Relaxed crystal structures

Sc2SbO (Pmmn), relaxed in r2SCAN:
{"group": "Pmmn", "origin": 2, "cell": {"a": 4.137, "b": 4.201, "c": 8.295}, "sites": [["Sc", "2a", 0.25, 0.25, 0.1664], ["Sc", "2b", 0.25, 0.75, 0.4939], ["Sb", "2a", 0.25, 0.25, 0.8107], ["O", "2a", 0.25, 0.25, 0.4297]]}

Sc2BiO (P4/nmm), relaxed in r2SCAN:
{"group": "P4/nmm", "origin": 2, "cell": {"a": 4.22, "c": 8.418}, "sites": [["Sc", "2a", 0.75, 0.25, 0], ["Sc", "2c", 0.25, 0.25, 0.3259], ["Bi", "2c", 0.25, 0.25, 0.6864], ["O", "2c", 0.25, 0.25, 0.0677]]}
